Relaxed point defects in Al2BeSiN4 (Pmn21)

Each is one defect in a periodic cell, named by the atoms that it adds and removes. Nearby atoms may have rearranged, and its site needn't be the most stable one. Unless it was free, the lattice is the bulk crystal's, which may come from another functional.

One Al vacancy (Al31Be16N64Si16, charge -3), loosely relaxed in r2SCAN:
127
Lattice="-5.999 0 9.6468 5.999 0 9.6468 -5.999 10.3764 0" pbc="T T T"
N -3 4.367 1.748
N -5.992 9.6 1.802
N -1.452 1.672 1.888
N -4.532 6.863 1.891
Si 0.033 0.854 2.423
Al -1.487 3.477 2.392
Be -2.995 6.006 2.432
Al -4.495 8.692 2.399
N -3.013 0.77 4.198
N -0.059 0.764 4.2
N -5.994 6.006 4.171
N -2.998 5.954 4.212
N -4.459 3.51 4.284
N -1.547 3.51 4.288
N -7.547 8.69 4.283
N -4.447 8.695 4.302
Al 1.493 1.703 4.644
Al -1.514 1.693 4.82
Si -3.004 4.33 4.841
Be 0.015 4.366 4.835
Al -4.491 6.889 4.821
Al -1.499 6.889 4.816
Si -2.986 9.528 4.841
Be -6.018 9.557 4.857
N 1.463 1.675 6.645
N -5.991 4.412 6.617
N -3.01 4.362 6.582
N -0.003 4.422 6.618
N -9 9.535 6.553
N -2.992 9.544 6.589
N -6.004 9.599 6.63
N -4.547 1.674 6.697
N -1.445 1.697 6.691
N -7.452 6.866 6.704
N -4.54 6.866 6.709
N -1.449 6.869 6.704
Be 3.011 0.841 7.239
Si 0.006 0.865 7.223
Al -1.505 3.487 7.237
Al 1.5 3.47 7.191
Si 0.005 6.038 7.242
Al -4.503 8.68 7.236
Al -1.476 8.691 7.246
Be -3.025 0.825 7.313
Al -4.504 3.445 7.336
Si -5.996 6.028 7.251
Be -2.997 6.004 7.271
Al -7.506 8.686 7.257
N -2.912 0.709 8.943
N 0.007 0.839 8.976
N 2.993 0.784 9.028
N -8.998 5.954 9.03
N -6.011 6.04 8.989
N -2.971 5.997 9.03
N 0.01 6.007 8.991
N -7.544 3.51 9.116
N -1.545 3.531 9.122
N 1.539 3.515 9.101
N -4.496 3.683 9.134
N -10.448 8.678 9.119
N -7.536 8.672 9.138
N -4.462 8.709 9.123
N -1.563 8.674 9.124
Al -1.582 1.692 9.611
Al 1.502 1.704 9.625
Al 4.573 1.682 9.625
Si -3.043 4.346 9.641
Si 3.006 4.328 9.64
Al -7.505 6.888 9.645
Al -4.488 6.886 9.625
Al -1.493 6.893 9.644
Al 1.511 6.893 9.64
Si -2.991 9.54 9.642
Si -9.013 9.588 9.633
Be -6.021 9.566 9.648
Be -5.943 4.354 9.657
Be -0.018 4.356 9.651
Be 0.045 9.615 9.661
N -6.007 4.425 11.449
N -2.985 4.399 11.406
N 0.005 4.42 11.44
N -9 9.561 11.398
N -6.001 9.613 11.433
N -2.997 9.564 11.397
N -1.452 1.686 11.519
N 1.462 1.68 11.521
N -7.46 6.863 11.54
N -4.543 6.869 11.525
N -1.445 6.868 11.537
N -4.505 1.663 11.848
Al -4.494 3.458 11.972
Al -1.505 3.486 12.032
Al 1.498 3.484 12.044
Al -7.505 8.687 12.033
Al -4.503 8.684 12.029
Al -1.485 8.688 12.037
Be -3.041 0.839 12.07
Be 3.017 0.833 12.069
Si -0.008 0.861 12.051
Si -5.997 6.032 12.064
Be -2.993 6.005 12.074
Si 0.007 6.036 12.068
N 0.005 0.82 13.798
N -5.996 6.015 13.814
N -2.956 0.75 13.882
N -1.542 3.515 13.933
N -4.466 3.567 13.942
N -2.991 5.973 13.853
N -7.537 8.689 13.932
N -4.457 8.697 13.918
Al -1.492 1.699 14.473
Al 1.495 1.698 14.481
Si -3.005 4.345 14.469
Be 0.004 4.356 14.503
Al -4.492 6.895 14.458
Al -1.499 6.894 14.466
Si -3.001 9.525 14.468
Be -5.995 9.555 14.486
N -2.989 4.376 16.223
N -5.988 9.595 16.23
N -1.449 1.684 16.344
N -4.536 6.865 16.349
Al -1.484 3.478 16.878
Be -2.993 6.01 16.9
Al -4.502 8.689 16.884
Si 0.017 0.837 16.953
N -0.093 0.705 18.605

One Al vacancy (Al31Be16N64Si16, charge -2, atomic moments summing to 0.7 μB), loosely relaxed in r2SCAN:
127
Lattice="-5.999 0 9.6468 5.999 0 9.6468 -5.999 10.3764 0" pbc="T T T"
N -2.997 4.367 1.749
N -5.992 9.601 1.802
N -1.446 1.672 1.893
N -4.534 6.863 1.89
Si 0.041 0.857 2.428
Al -1.485 3.48 2.397
Be -2.995 6.007 2.431
Al -4.501 8.686 2.409
N -3.011 0.771 4.2
N -0.049 0.771 4.202
N -5.994 6.005 4.169
N -2.998 5.956 4.207
N -4.459 3.511 4.284
N -1.545 3.509 4.291
N -7.546 8.691 4.29
N -4.449 8.695 4.306
Al 1.492 1.704 4.685
Al -1.511 1.694 4.818
Si -3.002 4.333 4.834
Be 0.014 4.365 4.836
Al -4.491 6.887 4.82
Al -1.5 6.888 4.812
Si -2.989 9.528 4.842
Be -6.015 9.557 4.856
N -5.992 4.414 6.613
N -3.006 4.367 6.576
N -0.002 4.419 6.618
N -9.001 9.54 6.558
N -2.993 9.549 6.59
N -6.004 9.601 6.63
N -4.536 1.677 6.696
N -1.455 1.689 6.699
N 1.463 1.676 6.663
N -7.454 6.864 6.704
N -4.538 6.866 6.709
N -1.449 6.866 6.702
Be 3.009 0.836 7.244
Si 0.004 0.862 7.226
Al -1.505 3.49 7.23
Al 1.5 3.476 7.199
Si -5.995 6.03 7.247
Si 0.004 6.034 7.242
Al -7.502 8.679 7.239
Al -4.503 8.679 7.232
Al -1.482 8.683 7.235
Be -3.025 0.824 7.27
Al -4.501 3.463 7.3
Be -2.997 6.009 7.263
N -2.926 0.697 8.933
N -0.011 0.841 8.98
N 3.011 0.786 9.033
N -8.996 5.954 9.029
N -6.009 6.04 8.988
N -2.976 5.997 9.03
N 0.007 6.006 8.991
N -7.534 3.511 9.118
N -1.551 3.531 9.118
N 1.541 3.513 9.105
N -4.494 3.691 9.112
N -10.46 8.675 9.114
N -7.545 8.694 9.125
N -4.46 8.714 9.121
N -1.552 8.689 9.119
Al -1.574 1.713 9.629
Al 1.504 1.702 9.627
Al 4.573 1.696 9.644
Si 3.008 4.328 9.644
Al -7.508 6.893 9.644
Al -4.49 6.892 9.63
Al -1.491 6.896 9.645
Al 1.509 6.883 9.642
Si -2.991 9.541 9.649
Be -5.961 4.354 9.669
Si -3.031 4.353 9.65
Be -0.012 4.359 9.655
Si -9.031 9.548 9.653
Be -6.015 9.57 9.654
Be 0.047 9.583 9.675
N -6.003 4.424 11.447
N -2.99 4.396 11.407
N 0.002 4.419 11.439
N -9.005 9.563 11.402
N -6.003 9.613 11.433
N -2.996 9.564 11.4
N -1.459 1.684 11.523
N 1.461 1.679 11.521
N -7.46 6.867 11.536
N -4.543 6.871 11.526
N -1.447 6.871 11.536
N -4.507 1.668 11.8
Al -4.496 3.458 11.996
Al -1.507 3.488 12.039
Al 1.498 3.486 12.042
Al -7.504 8.687 12.039
Al -4.504 8.683 12.033
Al -1.486 8.688 12.045
Be -3.045 0.845 12.08
Be 3.016 0.831 12.071
Si -0.008 0.859 12.052
Si -5.997 6.034 12.062
Be -2.994 6.009 12.076
Si 0.004 6.036 12.068
N 0.003 0.82 13.8
N -5.997 6.013 13.812
N -2.964 0.755 13.886
N -1.541 3.512 13.938
N -4.464 3.559 13.95
N -2.992 5.97 13.853
N -7.539 8.692 13.936
N -4.459 8.698 13.922
Al -1.494 1.698 14.473
Al 1.497 1.702 14.466
Si -3.002 4.345 14.472
Be 0.003 4.358 14.496
Al -4.493 6.892 14.454
Al -1.499 6.891 14.463
Si -3.003 9.526 14.466
Be -5.997 9.553 14.479
N -2.988 4.372 16.225
N -5.989 9.593 16.233
N -4.537 6.859 16.347
N -1.442 1.68 16.354
Si 0.028 0.836 16.913
Al -1.482 3.483 16.878
Be -2.993 6.007 16.899
Al -4.502 8.675 16.873
N -0.067 0.697 18.6

One Si vacancy (Al32Be16N64Si15, charge -4), loosely relaxed in r2SCAN:
127
Lattice="-5.999 0 9.6468 5.999 0 9.6468 -5.999 10.3764 0" pbc="T T T"
N -6 9.394 1.646
N -3.007 4.439 1.76
N -1.767 1.796 1.874
N -4.516 6.85 1.908
Al -1.511 3.458 2.394
Be -3.027 6.023 2.426
Al -4.558 8.756 2.392
N -3.034 0.763 4.207
N -5.999 6.002 4.173
N -3 5.961 4.215
N -4.453 3.51 4.284
N -1.534 3.54 4.307
N -7.563 8.685 4.295
N -4.437 8.686 4.294
N -0.001 0.764 4.515
Al -1.477 1.676 4.716
Al 1.475 1.677 4.715
Si -2.991 4.337 4.827
Be -0.001 4.348 4.84
Al -4.495 6.899 4.798
Al -1.502 6.886 4.804
Si -3.008 9.534 4.818
Be -6.001 9.587 4.864
N -6 4.41 6.61
N -3.011 4.374 6.581
N -0.001 4.413 6.637
N -8.996 9.549 6.566
N -3.004 9.549 6.566
N -4.553 1.678 6.696
N -1.516 1.693 6.713
N 1.514 1.693 6.712
N -7.461 6.854 6.701
N -4.538 6.854 6.702
N -1.453 6.86 6.693
N -6 9.54 6.669
Si -0.001 0.854 7.101
Al -4.505 3.473 7.24
Al -1.509 3.473 7.226
Al 1.508 3.473 7.226
Si -6 6.031 7.235
Si -0.001 6.035 7.247
Al -7.5 8.669 7.238
Al -4.5 8.669 7.238
Al -1.504 8.679 7.213
Be -2.991 0.834 7.255
Be 2.99 0.834 7.255
Be -3.003 6.007 7.256
N -0.001 0.825 8.928
N -5.999 0.833 9.001
N -3.009 0.754 9.006
N 3.008 0.755 9.007
N -8.999 5.966 9.025
N -5.999 6.01 8.984
N -3 5.965 9.025
N 0 6.02 8.997
N -7.532 3.519 9.111
N -4.468 3.52 9.111
N -1.55 3.52 9.126
N 1.549 3.52 9.127
N -10.412 8.674 9.066
N -7.535 8.691 9.122
N -4.464 8.691 9.123
N -1.588 8.673 9.065
Al -1.51 1.684 9.615
Al 1.508 1.684 9.615
Al -7.503 6.89 9.644
Al -4.495 6.89 9.644
Si -9.004 9.526 9.65
Si -2.995 9.526 9.649
Be -6 9.568 9.63
Be -6 4.343 9.668
Si -3.015 4.341 9.668
Si 3.014 4.342 9.668
Be -0.001 4.367 9.675
Al -1.505 6.909 9.669
Al 1.504 6.91 9.669
Be -0.001 9.537 9.719
Al -4.502 1.674 9.767
Al 4.501 1.673 9.767
N -6 4.416 11.439
N -2.994 4.439 11.407
N -0.001 4.42 11.444
N -8.984 9.544 11.389
N -3.016 9.543 11.388
N -6 9.603 11.435
N -1.414 1.678 11.508
N 1.414 1.676 11.508
N -4.234 1.796 11.521
N -7.449 6.869 11.533
N -4.551 6.868 11.534
N -1.484 6.851 11.554
Be -3.02 0.871 12.049
Si -0.001 0.853 12.049
Be 3.016 0.872 12.048
Al -4.489 3.458 12.041
Al -1.519 3.477 12.02
Al 1.517 3.477 12.02
Al -7.502 8.682 12.041
Al -4.498 8.681 12.041
Al -1.444 8.756 12.039
Si -6 6.023 12.06
Be -2.973 6.023 12.073
Si -0.001 6.051 12.061
N -0.001 0.815 13.807
N -5.999 6.007 13.811
N -2.968 0.762 13.854
N -1.548 3.51 13.93
N -3 5.96 13.862
N -7.532 8.696 13.941
N -4.469 8.696 13.941
N -4.467 3.54 13.954
Al -1.506 6.898 14.444
Al -1.506 1.694 14.457
Al 1.504 1.695 14.458
Si -3.009 4.336 14.475
Be -0.001 4.362 14.474
Al -4.497 6.886 14.451
Si -2.993 9.535 14.465
Be -6 9.56 14.485
N -2.99 4.374 16.228
N -1.448 1.678 16.342
N -4.547 6.86 16.34
N -6 9.611 16.262
Si -0.001 0.858 16.921
Al -1.496 3.473 16.888
Be -2.997 6.007 16.903
Al -4.497 8.678 16.86

One interstitial N atom (Al32Be16N65Si16, charge +1, atomic moments summing to 1.5 μB), loosely relaxed in r2SCAN:
129
Lattice="-5.999 0 9.6468 5.999 0 9.6468 -5.999 10.3764 0" pbc="T T T"
N -2.978 4.356 1.734
N -6.004 9.62 1.775
N -1.45 1.678 1.872
N -4.534 6.878 1.932
Si 0.007 0.859 2.408
Al -1.475 3.481 2.391
Be -2.903 5.967 2.379
Al -4.498 8.729 2.359
N -2.88 5.897 4.09
N -2.992 0.776 4.198
N 0.011 0.816 4.155
N -5.982 6.01 4.16
N -4.44 3.523 4.291
N -1.503 3.493 4.279
N -7.532 8.703 4.303
N -4.449 8.718 4.255
Al -4.381 6.877 4.428
Al -1.491 1.695 4.8
Al 1.513 1.701 4.802
Si -2.953 4.317 4.797
Be 0.034 4.359 4.827
Al -1.451 6.878 4.796
Si -2.993 9.526 4.821
Be -6.004 9.564 4.825
N -3.93 6.719 6.315
N -2.95 4.35 6.553
N -6.003 4.45 6.624
N 0.03 4.414 6.612
N -9.011 9.584 6.574
N -3.002 9.559 6.576
N -6.045 9.668 6.602
N -4.544 1.7 6.7
N -1.468 1.696 6.694
N 1.46 1.676 6.699
N -7.583 6.868 6.718
N -1.355 6.855 6.697
N -4.976 7.125 6.925
Be -3.005 0.844 7.246
Be 3.023 0.845 7.248
Si -0.025 0.897 7.237
Al -4.485 3.512 7.217
Al -1.459 3.48 7.221
Al 1.514 3.481 7.22
Be -2.717 5.923 7.241
Si 0.067 6.025 7.249
Al -7.522 8.703 7.222
Al -1.485 8.672 7.217
Si -6.257 5.978 7.337
Al -4.549 8.926 7.32
N -5.992 0.823 8.982
N -2.994 0.785 9.019
N 0 0.832 8.985
N 3.005 0.776 9.022
N -9.002 5.963 9.043
N -6.045 5.991 9.036
N -2.986 5.969 8.978
N 0.022 6.01 8.999
N -7.532 3.511 9.101
N -4.451 3.529 9.107
N -1.532 3.522 9.11
N 1.55 3.512 9.109
N -10.449 8.703 9.126
N -7.534 8.713 9.113
N -1.539 8.704 9.109
N -4.453 8.729 9.154
Al -4.492 1.712 9.625
Al -1.501 1.712 9.639
Al 1.509 1.707 9.635
Al 4.504 1.703 9.631
Si -2.99 4.348 9.642
Si 3.007 4.334 9.641
Al -4.497 6.892 9.618
Al -1.49 6.897 9.629
Si -8.992 9.546 9.646
Be -6.002 4.346 9.683
Be 0.014 4.366 9.658
Al -7.527 6.915 9.669
Al 1.512 6.896 9.662
Si -2.976 9.544 9.672
Be -6.013 9.574 9.686
Be 0.001 9.565 9.655
N -5.985 4.415 11.435
N -2.986 4.38 11.388
N 0.011 4.418 11.431
N -8.98 9.576 11.39
N -5.994 9.613 11.441
N -2.986 9.569 11.41
N -4.531 1.681 11.519
N -1.449 1.683 11.529
N 1.466 1.681 11.526
N -7.431 6.875 11.531
N -4.522 6.868 11.507
N -1.456 6.871 11.519
Al -4.486 3.49 12.041
Al -1.487 3.492 12.043
Al 1.511 3.491 12.039
Si -0.019 6.029 12.046
Al -4.493 8.681 12.04
Be -2.987 0.836 12.071
Be 3.008 0.833 12.075
Si 0.011 0.855 12.066
Si -5.969 6.034 12.055
Be -2.994 6.014 12.067
Al -7.487 8.687 12.054
Al -1.488 8.684 12.053
N -2.988 0.769 13.848
N 0.011 0.82 13.812
N -5.955 6 13.8
N -2.977 5.957 13.839
N -4.436 3.51 13.932
N -1.519 3.52 13.939
N -7.535 8.694 13.947
N -4.449 8.699 13.935
Al -1.494 1.702 14.445
Al 1.514 1.708 14.455
Si -2.984 4.341 14.47
Be 0.015 4.377 14.477
Al -4.466 6.89 14.455
Al -1.495 6.893 14.458
Si -3 9.538 14.473
Be -5.984 9.557 14.487
N -2.989 4.368 16.222
N -1.454 1.667 16.341
N -5.993 9.609 16.26
N -4.506 6.867 16.354
Si 0.01 0.852 16.884
Al -1.5 3.46 16.859
Be -3.052 6.023 16.898
Al -4.498 8.683 16.875

One interstitial N atom (Al32Be16N65Si16, charge +3), loosely relaxed in r2SCAN:
129
Lattice="-5.999 0 9.6468 5.999 0 9.6468 -5.999 10.3764 0" pbc="T T T"
N -2.986 4.366 1.755
N -6.04 9.643 1.765
N -1.47 1.69 1.887
N -4.562 6.899 1.997
Al -4.515 8.811 2.292
Si -0.011 0.876 2.415
Al -1.484 3.482 2.418
Be -2.842 5.938 2.375
Al -4.429 6.913 4.006
N -6.002 5.994 4.143
N -2.999 0.772 4.209
N 0.004 0.822 4.161
N -2.914 5.926 4.163
N -4.454 8.755 4.213
N -4.45 3.525 4.316
N -1.526 3.508 4.31
N -7.528 8.708 4.308
Al -1.503 1.695 4.799
Al 1.508 1.704 4.805
Si -2.978 4.326 4.83
Be 0.027 4.362 4.85
Al -1.454 6.885 4.825
Si -2.981 9.547 4.792
Be -6.011 9.57 4.805
N -3.953 7.196 6.128
N -6.005 4.413 6.628
N -2.978 4.4 6.591
N 0.02 4.414 6.638
N -8.995 9.571 6.589
N -6.018 9.639 6.599
N -2.959 9.572 6.552
N -4.54 1.694 6.711
N -1.48 1.687 6.692
N 1.463 1.667 6.709
N -1.4 6.845 6.735
N -7.483 6.889 6.704
N -4.78 6.851 6.836
Si -0.039 0.904 7.233
Al -4.485 3.489 7.249
Al -1.47 3.463 7.225
Al 1.511 3.477 7.234
Al -7.501 8.707 7.24
Al -1.463 8.68 7.236
Be -3.013 0.834 7.255
Be 3.05 0.895 7.256
Si 0.074 6.022 7.273
Be -2.575 5.805 7.384
Si -6.318 5.88 7.383
Al -4.485 9.16 7.396
N -5.996 0.822 8.987
N -2.995 0.785 9.022
N 0.002 0.815 8.981
N 2.999 0.759 9.022
N -6.025 5.999 9.038
N -2.983 5.955 9.002
N 0.022 6.01 9.025
N -7.532 3.508 9.115
N -4.46 3.521 9.13
N -1.536 3.515 9.113
N 1.55 3.507 9.124
N -8.995 5.967 9.059
N -7.523 8.707 9.125
N -4.438 8.684 9.14
N -1.531 8.703 9.118
N -10.443 8.698 9.159
Al -4.494 1.702 9.645
Al -1.5 1.704 9.649
Al 1.504 1.7 9.65
Al 4.502 1.697 9.648
Al -1.49 6.906 9.644
Si -8.978 9.552 9.647
Be -5.997 4.325 9.713
Si -2.995 4.321 9.671
Be 0.008 4.348 9.665
Si 3.006 4.329 9.654
Al -7.52 6.918 9.688
Al -4.485 6.874 9.66
Al 1.515 6.894 9.686
Si -2.96 9.534 9.692
Be -6.037 9.568 9.705
Be -0.007 9.578 9.655
N -2.991 4.378 11.409
N -0.003 4.401 11.429
N -8.96 9.589 11.389
N -5.99 9.605 11.443
N -3 9.566 11.418
N -4.538 1.682 11.536
N -1.449 1.676 11.536
N 1.465 1.681 11.537
N -5.991 4.412 11.457
N -4.531 6.865 11.531
N -1.489 6.877 11.52
N -7.44 6.865 11.554
Si -0.094 5.997 12.031
Be 2.995 0.835 12.09
Be -2.98 0.851 12.072
Si 0.011 0.85 12.074
Al -4.491 3.487 12.064
Al -1.499 3.474 12.059
Al 1.502 3.486 12.058
Si -5.973 6.027 12.083
Be -3.013 6.012 12.086
Al -7.48 8.688 12.066
Al -4.498 8.68 12.068
Al -1.5 8.691 12.065
N -2.99 0.785 13.845
N 0.01 0.81 13.819
N -5.966 6.001 13.826
N -2.98 5.963 13.859
N -4.444 3.516 13.956
N -1.524 3.516 13.955
N -7.539 8.685 13.955
N -4.451 8.698 13.955
Al -1.488 1.698 14.45
Al -1.488 6.898 14.442
Al 1.506 1.699 14.465
Si -2.987 4.345 14.481
Be 0.007 4.363 14.465
Al -4.47 6.892 14.471
Si -2.999 9.535 14.485
Be -5.972 9.557 14.499
N -2.987 4.377 16.241
N -1.456 1.657 16.348
N -5.979 9.6 16.273
N -4.507 6.868 16.372
Si 0.016 0.845 16.891
Al -1.521 3.431 16.875
Be -3.073 5.997 16.926
Al -4.486 8.682 16.898

One interstitial N atom (Al32Be16N65Si16, charge -1), loosely relaxed in r2SCAN:
129
Lattice="-5.999 0 9.6468 5.999 0 9.6468 -5.999 10.3764 0" pbc="T T T"
N -3.003 4.375 1.758
N -6.042 9.592 1.805
N -1.666 1.635 1.908
N -4.553 6.871 1.89
Al -1.473 3.472 2.38
Be -3.005 6.013 2.427
Al -4.515 8.698 2.403
Si -0.236 0.803 2.459
N -3.022 0.76 4.226
N -0.048 0.784 4.187
N -6.013 6.002 4.166
N -3.007 5.959 4.202
N -4.464 3.507 4.294
N -1.542 3.507 4.286
N -7.56 8.689 4.298
N -4.469 8.699 4.298
Al -1.532 1.703 4.834
Al 1.487 1.693 4.771
Si -3.001 4.336 4.82
Be -0.007 4.356 4.829
Al -4.507 6.884 4.804
Al -1.511 6.886 4.815
Si -3.006 9.521 4.837
Be -6.022 9.54 4.857
N -6.015 4.416 6.609
N -3.005 4.37 6.568
N -0.013 4.41 6.621
N -9.012 9.541 6.58
N -3.01 9.547 6.582
N -6.015 9.597 6.622
N -4.552 1.681 6.709
N -1.472 1.677 6.712
N 1.444 1.669 6.683
N -7.471 6.86 6.708
N -4.555 6.862 6.695
N -1.464 6.864 6.705
Si -0.013 0.846 7.241
Be 2.992 0.818 7.248
Al -4.512 3.496 7.225
Al -1.512 3.484 7.242
Al 1.486 3.476 7.221
Si -6.011 6.035 7.239
Be -3.01 6.015 7.247
Si -0.011 6.029 7.245
Al -7.508 8.67 7.234
Al -4.516 8.671 7.225
Al -1.504 8.674 7.229
Be -3.011 0.809 7.256
N -3.009 0.742 8.978
N -5.995 0.803 8.976
N -0.015 0.82 8.987
N 2.993 0.765 9.017
N -9.007 5.953 9.03
N -6.01 6.017 8.983
N -3.008 5.982 9.004
N -0.01 6 8.993
N -7.545 3.501 9.129
N -1.561 3.51 9.134
N 1.534 3.503 9.119
N -4.47 3.554 9.097
N -10.469 8.689 9.13
N -7.549 8.692 9.121
N -4.471 8.702 9.112
N -1.551 8.7 9.118
Al 1.496 1.691 9.64
Al -7.512 6.886 9.644
Al -4.506 6.893 9.638
Al -1.513 6.889 9.637
Al 1.494 6.88 9.646
Si -9.009 9.531 9.649
Al -4.477 1.739 9.672
Al -1.544 1.688 9.664
Al 4.503 1.684 9.658
Si 2.995 4.332 9.659
Be -5.993 4.374 9.672
Si -3.015 4.367 9.659
Be -0.017 4.354 9.675
Si -3.012 9.526 9.65
Be -6.009 9.555 9.665
Be -0.012 9.563 9.662
N -5.222 1.922 11.407
N -3.711 1.927 11.412
N -0.01 4.412 11.444
N -6.016 4.488 11.428
N -2.982 4.515 11.392
N -3.021 9.541 11.4
N -8.995 9.552 11.399
N -5.996 9.598 11.445
N -1.329 1.673 11.535
N 1.479 1.665 11.534
N -7.478 6.882 11.535
N -4.555 6.889 11.53
N -1.456 6.873 11.528
Al -4.479 3.539 12.005
Al -1.55 3.48 12.024
Al 1.491 3.482 12.046
Be -2.8 0.808 12.099
Si 0.051 0.839 12.074
Be 2.93 0.83 12.076
Si -0.01 6.03 12.064
Si -6.015 6.065 12.065
Be -2.997 6.05 12.07
Al -7.499 8.678 12.05
Al -4.514 8.671 12.055
Al -1.527 8.651 12.053
N 0.009 0.803 13.824
N -6.009 6.013 13.816
N -2.99 0.754 13.866
N -4.477 3.515 13.926
N -1.558 3.506 13.93
N -3.011 5.963 13.861
N -7.548 8.695 13.945
N -4.471 8.692 13.946
Al -1.502 1.697 14.457
Al 1.495 1.699 14.476
Si -3.016 4.332 14.466
Be -0.018 4.36 14.48
Al -4.506 6.884 14.468
Al -1.517 6.88 14.467
Be -6.003 9.547 14.496
Si -3.017 9.52 14.485
N -3.01 4.362 16.222
N -1.464 1.673 16.349
N -6.006 9.597 16.26
N -4.551 6.857 16.361
Si -0.006 0.842 16.892
Al -1.505 3.48 16.88
Be -3.01 6.002 16.902
Al -4.516 8.669 16.884

One interstitial N atom (Al32Be16N65Si16, charge -3), loosely relaxed in r2SCAN:
129
Lattice="-5.999 0 9.6468 5.999 0 9.6468 -5.999 10.3764 0" pbc="T T T"
N -3 4.349 1.758
N -6.014 9.615 1.759
N -1.457 1.68 1.897
N -4.53 6.873 1.887
Si 0.001 0.845 2.418
Al -1.497 3.485 2.43
Al -4.512 8.691 2.404
Be -2.999 6.008 2.453
N -2.999 5.899 4.136
N -2.999 0.761 4.209
N -0.005 0.829 4.16
N -5.963 6.016 4.193
N -4.553 8.759 4.226
N -4.463 3.492 4.311
N -1.538 3.491 4.312
N -7.55 8.686 4.286
Al -1.499 1.691 4.825
Al 1.53 1.66 4.821
Si -3 4.346 4.815
Be -5.976 9.545 4.818
Be 0 4.379 4.855
Al -4.39 6.964 4.961
Al -1.608 6.964 4.964
Si -3 9.389 4.983
N -3 7.803 5.956
N -6.048 4.378 6.633
N -3 4.395 6.558
N 0.048 4.38 6.632
N -8.998 9.55 6.576
N -5.978 9.597 6.606
N -4.535 1.675 6.714
N -1.463 1.676 6.715
N 1.426 1.724 6.712
N -7.556 6.832 6.723
N -2.999 9.936 6.686
N -4.81 6.789 6.838
N -1.18 6.798 6.833
Be -3.016 6.211 7.13
Al -4.36 8.63 7.109
Al -1.637 8.629 7.11
Be -2.999 0.819 7.244
Si 0.014 0.835 7.232
Al -4.507 3.515 7.212
Al -1.492 3.517 7.212
Al 1.507 3.471 7.242
Al -7.47 8.658 7.209
Be 3 0.986 7.308
Si -6.147 5.972 7.304
Si 0.15 5.975 7.302
N -6.002 0.821 8.985
N -3 0.77 9.018
N 0.003 0.821 8.985
N -8.998 5.947 9.048
N -3.001 5.977 9.023
N 3 0.815 9.087
N -7.545 3.502 9.135
N -4.459 3.517 9.114
N -1.542 3.517 9.114
N 1.545 3.503 9.135
N -6.072 5.952 9.055
N 0.073 5.952 9.053
N -10.457 8.691 9.105
N -7.54 8.69 9.106
N -4.451 8.705 9.085
N -1.549 8.705 9.085
Al -4.496 1.701 9.625
Al -1.503 1.701 9.624
Si -3 4.362 9.635
Al -4.525 6.888 9.569
Al -1.475 6.887 9.566
Si -8.998 9.523 9.638
Be -5.968 9.546 9.633
Si -3 9.53 9.618
Be -0.032 9.546 9.632
Al 1.497 1.7 9.659
Al 4.503 1.7 9.66
Si 3 4.331 9.669
Be -6.023 4.361 9.703
Be 0.023 4.362 9.703
Al -7.523 6.89 9.672
Al 1.524 6.89 9.67
N -3 4.366 11.39
N -8.999 9.557 11.375
N -5.984 9.615 11.406
N -3 9.556 11.39
N -4.546 1.678 11.517
N -1.452 1.679 11.516
N 1.457 1.68 11.543
N -6.006 4.413 11.47
N 0.006 4.413 11.469
N -7.468 6.873 11.535
N -4.558 6.858 11.51
N -1.441 6.858 11.509
Al -4.504 8.666 12.033
Al -1.496 8.665 12.032
Be -2.999 0.793 12.111
Si -0.001 0.845 12.064
Be 3 0.811 12.075
Al -4.501 3.485 12.057
Al -1.498 3.485 12.056
Al 1.496 3.485 12.076
Si -6.019 6.048 12.097
Be -2.999 6.013 12.057
Si 0.02 6.049 12.096
Al -7.487 8.692 12.052
N -2.999 0.73 13.844
N 0.006 0.83 13.806
N -2.999 5.949 13.844
N -6.034 6.016 13.84
N -4.452 3.497 13.94
N -1.547 3.498 13.94
N -4.448 8.686 13.934
N -7.446 8.76 13.874
Al -1.529 1.661 14.468
Al 1.5 1.691 14.472
Si -2.999 4.327 14.476
Be -0.001 4.378 14.502
Al -4.512 6.873 14.469
Al -1.486 6.873 14.47
Be -6.023 9.545 14.464
Si -2.999 9.511 14.473
N -3 4.354 16.231
N -6.019 9.597 16.252
N -1.425 1.723 16.358
N -4.437 6.832 16.369
Si -0.013 0.833 16.879
Al -1.508 3.47 16.889
Be -2.998 6.021 16.897
Al -4.528 8.657 16.856
